Relaxed structures: CaSnO3/PbTiO3 on Sr0.5Pb0.5Sn0.5Ti0.5O3(001)

Each layer is strained to the substrate's lattice, and an alloy is one ordered cell. In a superlattice, the layers' middles were held while the interfaces relaxed.

Bulk PbTiO3, strained in its (001) plane, started from a⁻a⁻c⁻ tilts (PbTiO3), relaxed in r2SCAN:
{"group": "C2/c", "cell": {"a": 9.606, "b": 5.642, "c": 5.642, "beta": 125.96}, "sites": [["O", "4e", 0, 0.2237, 0.25], ["O", "8f", 0.2353, 0.4994, 0.2348], ["Pb", "4e", 0, 0.2537, 0.75], ["Ti", "4d", 0.25, 0.25, 0.5]]}

A superlattice of the two layers (11 Ca, 72 O, 13 Pb, 11 Sn and 13 Ti atoms), relaxed in r2SCAN:
120
Lattice="5.642 0 0 0 5.642 0 0 0 46.8703" pbc="T T T"
Ti 2.777 2.751 0.108
Sn 0.005 5.599 0.076
O 4.034 1.306 0.379
O 4.364 4.052 0.394
Ca 5.596 2.588 1.932
Ca 2.862 5.365 1.932
O 0.545 0.204 2.018
O 2.323 2.971 1.964
O 3.931 1.118 3.521
O 4.514 3.948 3.514
Sn 2.83 2.813 3.947
Sn 5.624 0.002 3.956
O 1.682 4.488 4.343
O 1.132 1.675 4.364
Ca 2.749 0.268 5.887
O 3.413 2.599 5.9
Ca 0.067 3.091 5.896
O 5.048 5.418 5.903
O 1.133 1.679 7.434
O 1.688 4.5 7.434
Sn 0 0 7.855
Sn 2.821 2.821 7.855
O 3.954 1.142 8.275
O 4.509 3.963 8.275
O 0.583 0.216 9.818
Ca 5.579 2.55 9.818
O 2.238 3.037 9.818
Ca 2.884 5.371 9.818
O 3.954 1.142 11.361
O 4.509 3.963 11.361
Sn 0 0 11.782
Sn 2.821 2.821 11.782
O 1.133 1.679 12.202
O 1.688 4.5 12.202
Ca 2.758 0.271 13.745
O 3.404 2.605 13.745
Ca 0.063 3.092 13.745
O 5.059 5.426 13.745
O 1.133 1.676 15.269
O 1.685 4.502 15.293
Sn 5.635 0.008 15.703
Sn 2.818 2.818 15.7
O 3.946 1.141 16.127
O 4.502 3.968 16.136
O 0.565 0.237 17.66
Ca 5.567 2.572 17.694
O 2.234 3.014 17.652
Ca 2.865 5.359 17.664
O 3.939 1.153 19.229
O 4.463 3.988 19.246
Sn 5.633 0.007 19.614
Sn 2.781 2.806 19.618
O 1.657 4.497 19.92
O 1.052 1.74 20.028
O 3.252 2.755 21.621
O 5.32 5.462 21.64
Pb 2.782 0.144 21.663
Ca 0.005 3.057 21.717
O 1.29 1.444 23.312
O 1.462 4.186 23.35
Ti 5.616 0.168 23.524
Ti 2.866 2.977 23.518
O 4.181 1.309 23.697
O 4.294 4.111 23.706
Pb 2.834 0.258 25.523
O 2.654 2.698 25.482
Pb 0.04 3.078 25.491
O 0.178 5.534 25.48
O 4.226 1.326 27.326
O 4.24 4.155 27.325
Ti 0.012 0.149 27.425
Ti 2.833 2.973 27.424
O 1.425 1.326 27.544
O 1.407 4.15 27.54
Pb 2.827 0.192 29.392
O 2.964 2.735 29.373
Pb 0.022 3.012 29.388
O 5.5 5.557 29.374
O 1.41 1.411 31.208
O 1.411 4.232 31.208
Ti 0 0 31.319
Ti 2.821 2.821 31.319
O 4.231 1.41 31.431
O 4.232 4.231 31.431
O 0.146 0 33.263
Pb 2.84 0.001 33.263
O 2.675 2.821 33.263
Pb 5.623 2.822 33.263
O 4.231 1.41 35.095
O 4.232 4.231 35.095
Ti 0 0 35.207
Ti 2.821 2.821 35.207
O 1.41 1.411 35.319
O 1.411 4.232 35.319
O 5.496 0 37.151
Pb 0.019 2.82 37.151
O 2.967 2.821 37.151
Pb 2.802 5.641 37.151
O 1.403 1.494 38.99
O 1.415 4.317 38.987
Ti 2.833 2.692 39.101
Ti 5.632 5.516 39.084
O 4.234 1.477 39.188
O 4.231 4.301 39.186
O 0.138 0.121 41.044
Pb 0.029 2.574 41.029
O 2.681 2.952 41.041
Pb 2.803 5.383 41.031
O 4.248 1.507 42.863
O 4.223 4.322 42.873
Ti 2.843 2.68 43.02
Ti 5.622 5.511 42.973
O 1.398 1.523 43.093
O 1.415 4.34 43.104
O 5.433 0.143 44.917
Pb 0.007 2.654 44.881
Pb 2.793 5.428 44.898
O 3.021 2.916 44.951
O 1.246 1.661 46.731
O 1.658 4.425 46.731
